Relaxed structures: Fm-3m Cu(111) on Cmcm La3TaO7(001)

15 cells of Cu(111) on 2 of La3TaO7(001), with [2-31] along [1-10]; the film is strained by +3.8% and −2.1% in the plane and −0.3% along its normal. The learned potential PET-MAD placed the film on the substrate, for up to three pairs of terminations. DFT then relaxed up to 6 Å on each side of the interface, with the rest of the substrate held and the rest of the film rigid, and the same atoms of each slab alone.

The interface (Cu90La30O70Ta10), relaxed in r2SCAN+rVV10:
200
Lattice="6.7355 0 0 -1.6808 12.4866 0 0 0 43.2" pbc="T T F"
O 1.303 1.067 6.717
O 4.942 2.657 6.685
O 1.054 5.439 6.719
O 3.83 7.31 6.717
O 0.734 8.901 6.685
O 3.582 11.682 6.719
La 3.519 0.588 6.76
La 0.658 3.206 6.768
La -0.689 6.832 6.76
La 3.185 9.449 6.768
O 4.972 5.099 8.248
O 0.764 11.343 8.248
O 2.672 3.551 8.251
O 5.199 9.795 8.251
Ta 4.609 3.154 8.517
La 2.635 6.086 8.453
Ta 0.4 9.398 8.517
La -1.573 12.329 8.453
O 4.149 1.249 8.884
O -0.189 2.858 8.889
O -0.059 7.493 8.884
O 2.339 9.102 8.889
O 1.314 0.623 10.46
La 1.709 2.925 10.5
O 4.334 3.562 10.491
O 1.458 5.261 10.455
La 5.91 5.756 10.502
O 3.842 6.866 10.46
La 4.236 9.168 10.5
O 0.126 9.805 10.491
O 3.985 11.504 10.455
La 1.702 11.999 10.502
O 4.259 1.185 12.138
O -0.169 2.741 12.138
O 0.05 7.429 12.138
O 2.358 8.984 12.138
La 0 0 12.405
Ta 4.631 3.122 12.405
La 2.527 6.243 12.405
Ta 0.423 9.365 12.405
O 2.697 3.503 12.672
O 5.004 5.058 12.672
O 5.224 9.746 12.672
O 0.796 11.301 12.672
La 3.373 0.456 14.342
O 1.095 0.97 14.342
O 4.904 2.717 14.342
La 0.839 3.288 14.342
O 1.217 5.592 14.342
La -0.835 6.699 14.342
O 3.622 7.213 14.342
O 0.696 8.96 14.342
La 3.366 9.531 14.342
O 3.745 11.836 14.342
O 2.697 3.503 16.013
O 5.004 5.058 16.013
O 5.224 9.746 16.013
O 0.796 11.301 16.013
La 0 0 16.28
Ta 4.631 3.122 16.28
La 2.527 6.243 16.28
Ta 0.423 9.365 16.28
O 4.259 1.185 16.546
O -0.169 2.741 16.546
O 0.05 7.429 16.546
O 2.358 8.984 16.546
O 1.31 0.651 18.217
La 1.689 2.955 18.217
O 4.358 3.527 18.217
O 1.432 5.273 18.217
La 5.89 5.787 18.217
O 3.837 6.894 18.217
La 4.216 9.199 18.217
O 0.15 9.77 18.217
O 3.96 11.517 18.217
La 1.682 12.03 18.217
O 4.25 1.158 19.923
O -0.18 2.684 19.871
O 0.073 7.443 19.933
O 2.384 9.011 19.85
La 6.692 0.036 20.124
Ta 4.615 3.13 20.142
La 2.491 6.295 20.112
Ta 0.447 9.37 20.154
O 2.694 3.499 20.417
O 5.261 9.743 20.432
O 0.771 11.325 20.412
O 5.086 4.998 20.454
O 1.222 5.608 22.031
O 3.623 7.13 22.02
La 3.286 0.379 22.117
O 1.045 1.039 22.066
O 4.907 2.689 22.094
La 0.774 3.347 22.08
O 0.888 9.012 22.089
La 3.456 9.476 22.138
O 3.734 11.83 22.138
La -0.786 6.787 22.286
O 5.355 8.96 23.509
O 2.698 3.658 23.624
O 0.275 11.311 23.718
O 5.025 5.063 23.838
La 2.607 6.124 23.838
La 6.592 0.251 23.91
Ta 4.524 3.19 23.941
Ta 0.418 9.435 23.971
O 4.175 1.215 24.222
O -0.275 2.655 24.288
O 0.576 7.317 24.294
O 2.375 9.294 24.306
Cu 3.886 1.207 26.213
Cu 5.419 5.342 26.229
Cu 2.785 8.785 26.219
Cu 5.969 2.861 26.315
Cu 0.703 7.057 26.255
Cu 5.113 7.913 26.431
Cu 0.16 11.998 26.446
Cu 1.538 2.038 26.501
Cu 3.49 3.724 26.51
Cu 1.155 4.584 26.529
Cu 4.881 10.382 26.477
Cu 2.521 11.231 26.498
Cu 3.128 6.273 26.645
Cu 0.421 9.56 26.633
Cu 6.237 0.34 26.702
Cu 2.474 0.852 28.417
Cu 4.485 2.47 28.373
Cu -0.308 4.168 28.416
Cu -0.611 6.643 28.35
Cu 1.447 8.294 28.415
Cu 3.433 9.983 28.443
Cu 4.762 0.012 28.521
Cu 0.112 1.733 28.522
Cu 2.095 3.364 28.511
Cu 4.128 5.023 28.495
Cu 1.708 5.856 28.515
Cu 3.793 7.571 28.496
Cu -0.952 9.136 28.54
Cu 1.117 10.849 28.536
Cu -1.231 11.638 28.552
Cu 1.033 0.51 30.509
Cu 5.4 1.326 30.512
Cu 3.051 2.161 30.48
Cu 0.679 3.01 30.53
Cu 5.049 3.808 30.486
Cu 2.7 4.668 30.514
Cu 0.315 5.473 30.5
Cu 4.732 6.334 30.493
Cu 2.37 7.15 30.517
Cu 0.014 7.954 30.485
Cu 4.38 8.823 30.54
Cu 2.025 9.63 30.502
Cu -0.322 10.469 30.536
Cu 4.036 11.307 30.512
Cu 1.687 12.157 30.538
Cu 6.338 0.148 32.548
Cu 3.98 0.98 32.548
Cu 1.623 1.813 32.548
Cu 6.001 2.645 32.548
Cu 3.644 3.478 32.548
Cu 1.287 4.31 32.548
Cu 5.665 5.143 32.548
Cu 3.308 5.975 32.548
Cu 0.951 6.807 32.548
Cu 5.329 7.64 32.548
Cu 2.972 8.472 32.548
Cu 0.615 9.305 32.548
Cu 4.993 10.137 32.548
Cu 2.636 10.97 32.548
Cu 0.278 11.802 32.548
Cu 2.559 0.637 34.572
Cu 0.202 1.469 34.572
Cu 4.58 2.302 34.572
Cu 2.223 3.134 34.572
Cu -0.135 3.967 34.572
Cu 4.244 4.799 34.572
Cu 1.887 5.631 34.572
Cu -0.471 6.464 34.572
Cu 3.908 7.296 34.572
Cu 1.55 8.129 34.572
Cu -0.807 8.961 34.572
Cu 3.571 9.794 34.572
Cu 1.214 10.626 34.572
Cu -1.143 11.459 34.572
Cu 3.235 12.291 34.572
Cu 1.138 0.297 36.586
Cu 5.517 1.13 36.586
Cu 3.159 1.962 36.586
Cu 0.802 2.794 36.586
Cu 5.18 3.627 36.586
Cu 2.823 4.459 36.586
Cu 0.466 5.292 36.586
Cu 4.844 6.124 36.586
Cu 2.487 6.957 36.586
Cu 0.13 7.789 36.586
Cu 4.508 8.621 36.586
Cu 2.151 9.454 36.586
Cu -0.206 10.286 36.586
Cu 4.172 11.119 36.586
Cu 1.815 11.951 36.586

The strained slab of Fm-3m Cu(111) alone (Cu90), relaxed in r2SCAN+rVV10:
90
Lattice="6.7355 0 0 -1.6808 12.4866 0 0 0 24" pbc="T T F"
Cu 6.221 0.344 6.928
Cu 3.864 1.177 6.929
Cu 1.506 2.009 6.929
Cu 5.884 2.841 6.929
Cu 3.527 3.674 6.929
Cu 1.17 4.506 6.929
Cu 5.548 5.338 6.929
Cu 3.191 6.172 6.929
Cu 0.834 7.004 6.929
Cu 5.212 7.835 6.929
Cu 2.855 8.669 6.929
Cu 0.498 9.501 6.928
Cu 4.876 10.333 6.929
Cu 2.519 11.166 6.929
Cu 0.162 11.999 6.929
Cu 4.802 0.001 8.943
Cu 2.445 0.833 8.944
Cu 0.087 1.665 8.943
Cu 4.465 2.499 8.944
Cu 2.108 3.331 8.944
Cu -0.249 4.163 8.944
Cu 4.129 4.996 8.944
Cu 1.772 5.828 8.944
Cu -0.585 6.66 8.944
Cu 3.793 7.494 8.944
Cu 1.436 8.325 8.944
Cu -0.92 9.158 8.943
Cu 3.458 9.991 8.944
Cu 1.1 10.822 8.943
Cu -1.257 11.655 8.943
Cu 1.021 0.484 10.975
Cu 5.4 1.317 10.975
Cu 3.042 2.149 10.976
Cu 0.685 2.982 10.975
Cu 5.063 3.814 10.976
Cu 2.706 4.646 10.976
Cu 0.349 5.479 10.976
Cu 4.728 6.312 10.976
Cu 2.371 7.144 10.975
Cu 0.013 7.976 10.975
Cu 4.392 8.809 10.976
Cu 2.034 9.641 10.975
Cu -0.323 10.474 10.975
Cu 4.055 11.307 10.976
Cu 1.698 12.138 10.975
Cu 6.345 0.141 13.011
Cu 3.988 0.973 13.011
Cu 1.631 1.806 13.011
Cu 6.009 2.638 13.011
Cu 3.652 3.471 13.011
Cu 1.295 4.303 13.011
Cu 5.673 5.135 13.011
Cu 3.316 5.968 13.011
Cu 0.958 6.8 13.011
Cu 5.337 7.633 13.011
Cu 2.979 8.465 13.011
Cu 0.622 9.298 13.011
Cu 5 10.13 13.011
Cu 2.643 10.963 13.011
Cu 0.286 11.795 13.011
Cu 2.567 0.63 15.034
Cu 0.209 1.462 15.034
Cu 4.588 2.295 15.034
Cu 2.23 3.127 15.034
Cu -0.127 3.96 15.034
Cu 4.251 4.792 15.034
Cu 1.894 5.624 15.034
Cu -0.463 6.457 15.034
Cu 3.915 7.289 15.034
Cu 1.558 8.122 15.034
Cu -0.799 8.954 15.034
Cu 3.579 9.787 15.034
Cu 1.222 10.619 15.034
Cu -1.135 11.452 15.034
Cu 3.243 12.284 15.034
Cu 1.146 0.29 17.048
Cu 5.524 1.122 17.048
Cu 3.167 1.955 17.048
Cu 0.81 2.787 17.048
Cu 5.188 3.62 17.048
Cu 2.831 4.452 17.048
Cu 0.474 5.285 17.048
Cu 4.852 6.117 17.048
Cu 2.495 6.949 17.048
Cu 0.137 7.782 17.048
Cu 4.516 8.614 17.048
Cu 2.158 9.447 17.048
Cu -0.199 10.279 17.048
Cu 4.179 11.112 17.048
Cu 1.822 11.944 17.048

The interface (Cu90La30O70Ta10), relaxed in r2SCAN+rVV10:
200
Lattice="6.7355 0 0 -1.6808 12.4866 0 0 0 43.2" pbc="T T F"
O 4.205 1.31 6.524
O -0.269 2.835 6.534
O -0.003 7.553 6.524
O 2.258 9.078 6.534
La 2.646 6.072 6.826
La -1.562 12.315 6.826
Ta 4.634 3.112 6.936
Ta 0.426 9.355 6.936
O 2.695 3.694 6.952
O 4.831 5.125 6.959
O 5.222 9.938 6.952
O 0.623 11.368 6.959
La 3.385 0.312 8.547
La 0.971 3.225 8.548
La -0.823 6.555 8.547
La 3.499 9.468 8.548
O 1.088 0.894 8.624
O 1.298 5.574 8.618
O 3.616 7.137 8.624
O 3.825 11.818 8.618
O 4.884 2.718 8.744
O 0.676 8.962 8.744
O 2.713 3.517 10.389
O 4.992 5.045 10.384
O 5.24 9.76 10.389
O 0.784 11.288 10.384
La 2.553 6.205 10.635
La -1.655 12.448 10.635
Ta 4.653 3.091 10.688
Ta 0.445 9.334 10.688
O 4.268 1.169 10.893
O -0.157 2.725 10.887
O 0.06 7.412 10.893
O 2.37 8.969 10.887
O 1.31 0.651 12.575
La 1.689 2.955 12.575
O 4.358 3.527 12.575
O 1.432 5.273 12.575
La 5.89 5.787 12.575
O 3.837 6.894 12.575
La 4.216 9.199 12.575
O 0.15 9.77 12.575
O 3.96 11.517 12.575
La 1.682 12.03 12.575
O 4.259 1.185 14.245
O -0.169 2.741 14.245
O 0.05 7.429 14.245
O 2.358 8.984 14.245
La 0 0 14.512
Ta 4.631 3.122 14.512
La 2.527 6.243 14.512
Ta 0.423 9.365 14.512
O 2.697 3.503 14.779
O 5.004 5.058 14.779
O 5.224 9.746 14.779
O 0.796 11.301 14.779
La 3.373 0.456 16.449
O 1.095 0.97 16.449
O 4.904 2.717 16.449
La 0.839 3.288 16.449
O 1.217 5.592 16.449
La -0.835 6.699 16.449
O 3.622 7.213 16.449
O 0.696 8.96 16.449
La 3.366 9.531 16.449
O 3.745 11.836 16.449
O 2.697 3.503 18.12
O 5.004 5.058 18.12
O 5.224 9.746 18.12
O 0.796 11.301 18.12
La 0 0 18.386
Ta 4.631 3.122 18.386
La 2.527 6.243 18.386
Ta 0.423 9.365 18.386
O 4.259 1.185 18.653
O -0.169 2.741 18.653
O 0.05 7.429 18.653
O 2.358 8.984 18.653
O 1.315 0.628 20.333
La 1.727 2.899 20.28
O 4.342 3.559 20.322
La 5.939 5.767 20.287
La 4.253 9.185 20.302
O 0.093 9.834 20.276
O 3.985 11.526 20.314
La 1.681 11.939 20.296
O 1.473 5.246 20.414
O 3.849 6.858 20.373
O -0.148 7.59 21.838
O 2.303 9.372 21.814
O 4.193 1.169 21.871
O -0.184 2.659 21.894
Ta 4.647 3.033 22.272
Ta 0.377 9.455 22.264
La 5.025 12.438 22.31
La 2.81 5.972 22.374
O 5.164 9.874 22.539
O 0.611 11.434 22.539
O 2.702 3.468 22.555
O 5.14 4.981 22.592
La 3.279 0.58 23.998
La 0.634 3.333 24.003
La -0.574 6.841 24.028
O 0.824 8.862 24.022
La 3.248 9.501 24.001
O 4.905 2.549 24.124
O 1.358 5.538 24.229
O 3.896 7.271 24.17
O 3.514 11.801 24.242
O 1.018 1.105 24.298
Cu 0.56 1.266 26.337
Cu 4.845 2.244 26.329
Cu 1.952 5.491 26.266
Cu 3.999 7.174 26.321
Cu 3.5 12.061 26.298
Cu 4.399 4.709 26.634
Cu 2.466 3.007 26.68
Cu 1.656 8.027 26.658
Cu -0.661 8.835 26.682
Cu 1.409 10.501 26.701
Cu -0.91 11.287 26.66
Cu 2.877 0.505 26.816
Cu 0.035 3.841 26.786
Cu -0.355 6.342 26.84
Cu 3.747 9.63 26.824
Cu 5.742 0.961 28.355
Cu 2.677 6.757 28.483
Cu 1.342 0.142 28.646
Cu 0.996 2.571 28.608
Cu 5.334 3.432 28.64
Cu 2.984 4.327 28.622
Cu 4.685 8.368 28.646
Cu 3.43 1.849 28.669
Cu 0.697 5.148 28.686
Cu 4.983 5.927 28.695
Cu 0.335 7.656 28.72
Cu 2.323 9.271 28.713
Cu -0.012 10.133 28.687
Cu 4.398 10.997 28.662
Cu 2.1 11.785 28.663
Cu 6.307 2.25 30.631
Cu 4.333 0.628 30.65
Cu 1.954 1.446 30.668
Cu 3.954 3.13 30.69
Cu 1.589 3.921 30.666
Cu 5.975 4.759 30.672
Cu 3.593 5.603 30.679
Cu 1.279 6.448 30.68
Cu 5.636 7.255 30.697
Cu 3.271 8.075 30.662
Cu 0.921 8.951 30.718
Cu 5.292 9.755 30.666
Cu 2.963 10.602 30.694
Cu 0.609 11.452 30.672
Cu 4.979 12.28 30.668
Cu 2.883 0.267 32.712
Cu 0.525 1.099 32.712
Cu 4.904 1.931 32.712
Cu 2.546 2.764 32.712
Cu 0.189 3.596 32.712
Cu 4.567 4.429 32.712
Cu 2.21 5.261 32.712
Cu -0.147 6.094 32.712
Cu 4.231 6.926 32.712
Cu 1.874 7.759 32.712
Cu -0.483 8.591 32.712
Cu 3.895 9.423 32.712
Cu 1.538 10.256 32.712
Cu -0.819 11.088 32.712
Cu 3.559 11.921 32.712
Cu 5.839 0.756 34.736
Cu 3.482 1.588 34.736
Cu 1.125 2.42 34.736
Cu 5.503 3.253 34.736
Cu 3.146 4.085 34.736
Cu 0.789 4.918 34.736
Cu 5.167 5.75 34.736
Cu 2.81 6.583 34.736
Cu 0.453 7.415 34.736
Cu 4.831 8.248 34.736
Cu 2.474 9.08 34.736
Cu 0.116 9.912 34.736
Cu 4.495 10.745 34.736
Cu 2.137 11.577 34.736
Cu -0.22 12.41 34.736
Cu 4.419 0.416 36.75
Cu 2.062 1.248 36.75
Cu 6.44 2.081 36.75
Cu 4.083 2.913 36.75
Cu 1.725 3.746 36.75
Cu 6.104 4.578 36.75
Cu 3.746 5.41 36.75
Cu 1.389 6.243 36.75
Cu 5.767 7.075 36.75
Cu 3.41 7.908 36.75
Cu 1.053 8.74 36.75
Cu 5.431 9.573 36.75
Cu 3.074 10.405 36.75
Cu 0.717 11.238 36.75
Cu 5.095 12.07 36.75
